Relaxed structures from a DFT study of O on N's site in a stack of amorphous ZrO2 between TiN(001) electrodes

They can include metastable forms and reference structures, such as a clean host or a free molecule. Learned potentials proposed many of the starting structures, and made any amorphous part.

A periodic cell (N64O105Ti65Zr52, net moment 0.9 μB), relaxed in r2SCAN:
286
Lattice="10.79 0 0 0 10.79 0 -0.0182 1.309 27.4217" pbc="T T T"
N 3.299 1.691 0.025
Ti 9.579 2.947 0.03
Ti 2.825 3.763 0.039
Ti 6.994 4.629 0.028
N 5.781 0.029 0.09
Ti 7.806 0.393 0.082
Ti 1.302 1.276 0.078
Ti 5.294 2.07 0.065
N 0.806 3.342 0.053
Ti 0.419 5.4 0.066
N 2.45 5.826 0.089
Ti 4.519 6.247 0.05
N 6.606 6.652 0.067
Ti 8.659 7.051 0.065
Ti 2.063 7.929 0.107
Ti 6.156 8.713 0.109
Ti 10.411 9.565 0.083
N 1.636 9.994 0.128
Ti 3.712 10.439 0.053
N 7.858 0.435 2.139
Ti 9.939 0.857 2.072
N 5.36 2.102 2.135
Ti 7.434 2.503 2.076
N 9.512 2.925 2.107
N 2.871 3.757 2.125
Ti 4.947 4.182 2.103
N 7.021 4.581 2.096
Ti 9.084 4.984 2.072
N 0.379 5.415 2.133
N 4.531 6.248 2.137
N 8.685 7.068 2.123
Ti 10.776 7.496 2.134
Ti 4.11 8.328 2.137
Ti 8.264 9.155 2.118
N 10.347 9.567 2.148
N 1.219 1.272 2.156
Ti 3.293 1.682 2.155
Ti 0.795 3.344 2.161
Ti 2.461 5.828 2.173
Ti 6.604 6.646 2.159
N 2.045 7.91 2.171
N 6.192 8.737 2.16
Ti 1.625 9.989 2.195
N 3.706 10.405 2.163
Ti 5.785 10.827 2.168
N 7.439 2.511 4.212
Ti 9.507 2.928 4.245
N 4.947 4.172 4.236
Ti 7.03 4.575 4.217
N 9.097 4.998 4.231
Ti 0.363 5.414 4.235
N 6.608 6.66 4.242
Ti 8.69 7.061 4.236
Ti 7.872 0.45 4.252
N 9.929 0.853 4.259
Ti 1.197 1.272 4.265
N 3.287 1.687 4.271
Ti 5.367 2.099 4.252
N 0.793 3.346 4.266
Ti 2.877 3.757 4.261
N 2.457 5.834 4.257
Ti 4.537 6.252 4.252
N 10.758 7.493 4.253
Ti 2.054 7.91 4.261
N 4.119 8.324 4.266
Ti 6.185 8.745 4.258
N 8.275 9.151 4.254
Ti 10.345 9.57 4.267
N 1.631 9.984 4.281
Ti 3.702 10.396 4.292
N 5.783 10.812 4.271
Ti 7.435 2.501 6.333
N 7.023 4.582 6.327
Ti 2.446 5.838 6.341
Ti 6.618 6.672 6.324
Ti 8.266 9.132 6.333
N 7.861 0.431 6.388
Ti 9.931 0.839 6.448
N 1.207 1.272 6.362
Ti 3.281 1.684 6.402
N 5.366 2.097 6.365
N 9.511 2.927 6.364
Ti 0.804 3.357 6.372
N 2.869 3.771 6.353
Ti 4.94 4.179 6.374
Ti 9.09 5.015 6.382
N 0.375 5.42 6.366
N 4.535 6.255 6.361
N 8.686 7.079 6.358
Ti 10.755 7.508 6.363
N 2.05 7.913 6.403
Ti 4.138 8.32 6.392
N 6.199 8.74 6.388
N 10.344 9.565 6.403
Ti 1.624 9.987 6.374
N 3.71 10.391 6.379
Ti 5.801 10.815 6.38
Ti 1.132 1.291 8.416
Ti 5.429 2.07 8.423
N 7.433 2.494 8.449
Ti 2.863 3.849 8.394
Ti 7.021 4.558 8.415
Ti 0.366 5.487 8.441
Ti 4.547 6.321 8.447
N 6.618 6.678 8.394
Ti 8.653 7 8.436
Ti 3.708 10.308 8.423
Ti 7.843 0.512 8.458
N 3.276 1.659 8.457
Ti 9.461 2.96 8.46
N 0.809 3.389 8.512
N 4.936 4.186 8.517
N 2.456 5.841 8.461
N 10.766 7.489 8.496
Ti 2.083 7.88 8.545
Ti 6.152 8.721 8.475
O 8.272 9.121 8.46
Ti 10.466 9.498 8.473
N 1.619 9.985 8.517
N 5.812 10.813 8.544
N 9.905 0.826 8.63
N 9.082 5.019 8.552
N 4.153 8.32 8.563
O 6.946 4.512 10.409
O 9.589 2.983 10.494
O 2.982 3.593 10.451
O 4.605 6.333 10.532
O 8.606 6.988 10.479
Zr 3.139 1.492 10.579
O 1.09 1.588 10.585
O 5.196 2.094 10.588
O 2.263 7.985 10.594
O 6.263 8.817 10.596
O 10.121 9.46 10.605
O 3.974 10.373 10.643
O 7.922 10.943 10.678
Zr 4.96 4.377 10.787
Zr 9.971 0.839 10.928
Zr 0.894 3.833 10.926
Zr 8.836 5.016 10.949
Zr 5.966 11.048 11.281
Zr 4.253 8.238 11.353
Zr 8.201 8.684 11.468
Zr 0.815 8.6 11.862
O 1.882 4.976 12.274
O 10.303 4.331 12.525
O 0.623 10.511 12.542
O 3.149 1.542 12.657
O 10.08 7.665 12.694
O 9.54 1.593 12.773
O 5.232 4.247 12.827
O 7.852 4.817 12.819
O 5.49 9.757 12.804
O 4.731 7.156 13.046
O 7.483 7.475 13.046
O 2.709 8.843 12.987
O 6.179 1.367 13.086
O 8.419 9.883 13.26
Zr 8.834 3.28 13.725
Zr 4.582 2.533 13.849
Zr 6.311 5.934 13.762
Zr 2.351 10.805 13.792
Zr 1.112 4.755 14.036
Zr 9.782 11.081 14.384
O 2.959 3.691 14.474
Zr 9.003 7.797 14.501
Zr 6.486 10.443 14.482
O 1.775 6.58 14.651
Zr 3.552 7.668 14.709
O 0.989 0.946 14.865
O 10.491 3.307 14.913
O 4.084 11.452 14.854
O 8.062 1.386 14.955
O 10.498 9.243 14.968
O 4.824 5.973 15.203
O 7.806 3.935 15.323
O 10.047 6.079 15.335
O 7.444 6.594 15.501
O 5.119 8.912 15.505
O 2.455 9.497 15.524
O 7.769 9.144 15.587
O 5.244 3.092 15.701
Zr 3.746 4.576 16.182
O 1.589 4.456 16.361
O 6.106 11.248 16.463
O 10.062 11.417 16.54
Zr 7.11 2.365 16.62
Zr 0.312 2.436 16.691
O 3.08 6.952 16.736
Zr 0.635 9.906 16.737
Zr 3.985 10.491 16.686
Zr 8.653 5.208 16.778
Zr 0.993 6.42 16.766
Zr 6.628 8.138 17.018
O 10.566 8.018 17.227
O 1.877 1.078 17.397
O 9.203 3.034 17.45
O 6.915 4.302 17.666
O 3.824 3.902 18.048
O 10.367 5.399 17.977
O 8.023 6.786 18.017
O 5.068 9.241 18.041
O 5.339 6.722 18.102
O 2.379 9.352 18.062
O 4.295 0.952 18.237
O 7.648 9.293 18.419
O 7.472 1.557 18.563
O 0.781 3.049 18.64
Zr 3.604 7.667 18.707
O 10.636 9.89 18.73
Zr 2.861 2.369 18.814
O 1.821 6.49 18.775
Zr 9.312 8.256 18.958
Zr 6.099 10.901 19.039
Zr 6.334 5.377 19.262
Zr 9.131 2.487 19.607
Zr 0.702 5.127 19.756
Zr 1.558 10.164 19.771
O 7.851 4.046 20.174
O 5.194 1.609 20.393
O 9.941 6.561 20.378
O 2.415 1.103 20.494
O 10.568 1.073 20.538
O 2.31 3.706 20.468
O 3.932 6.735 20.519
O 3.509 9.43 20.456
O 5.244 4.304 20.588
O 7.209 6.584 20.703
O 6.127 9.959 20.799
O 9.102 9.072 20.898
O 10.27 3.824 20.961
O 1.194 8.713 21.016
O 8.038 1.621 21.21
Zr 3.528 4.925 21.604
O 1.574 6.051 21.558
Zr 6.268 2.801 21.733
Zr 8.663 5.286 21.668
Zr 1.145 2.356 21.821
Zr 4.185 11.216 21.771
Zr 6.944 8.401 21.889
Zr 3.136 8.043 22.042
Zr 9.315 10.929 21.974
Zr 10.52 7.749 22.116
O 5.289 7.906 22.62
O 5.505 1.418 22.93
O 2.768 1.59 22.866
O 8.382 7.112 22.898
O 7.565 4.029 22.964
O 10.42 1.686 23.093
O 1.863 3.898 23.064
O 4.593 3.96 23.06
O 10.263 5.684 23.148
O 10.439 9.625 23.113
O 3.577 9.75 23.13
O 7.772 10.063 23.091
O 3.453 6.256 23.247
O 1.426 7.799 23.426
Zr 1.475 5.742 23.895
Zr 3.317 2.759 24.528
Zr 9.061 6.389 24.824
Zr 4.772 5.741 24.877
Zr 0.243 8.888 24.961
Zr 10.251 2.141 25.135
Zr 7.277 3.615 25.099
Zr 4.069 9.721 25.127
Zr 7.989 10.341 25.111
O 8.015 1.682 25.197
O 6.953 5.749 25.19
O 9.359 4.151 25.278
O 2.891 4.917 25.329
O 1.371 2.571 25.388
O 5.242 3.533 25.404
O 0.297 6.699 25.43
O 4.463 7.616 25.43
O 8.851 8.421 25.365
O 10.19 10.85 25.43
O 3.74 11.754 25.424
O 2.096 9.335 25.53
O 6.092 10.005 25.453
N 7.4 3.787 27.313
N 4.905 5.512 27.311
N 9.06 6.298 27.293
N 9.947 2.158 27.351
N -0.019 8.807 27.383
N 4.093 9.651 27.414
N 8.228 10.442 27.396
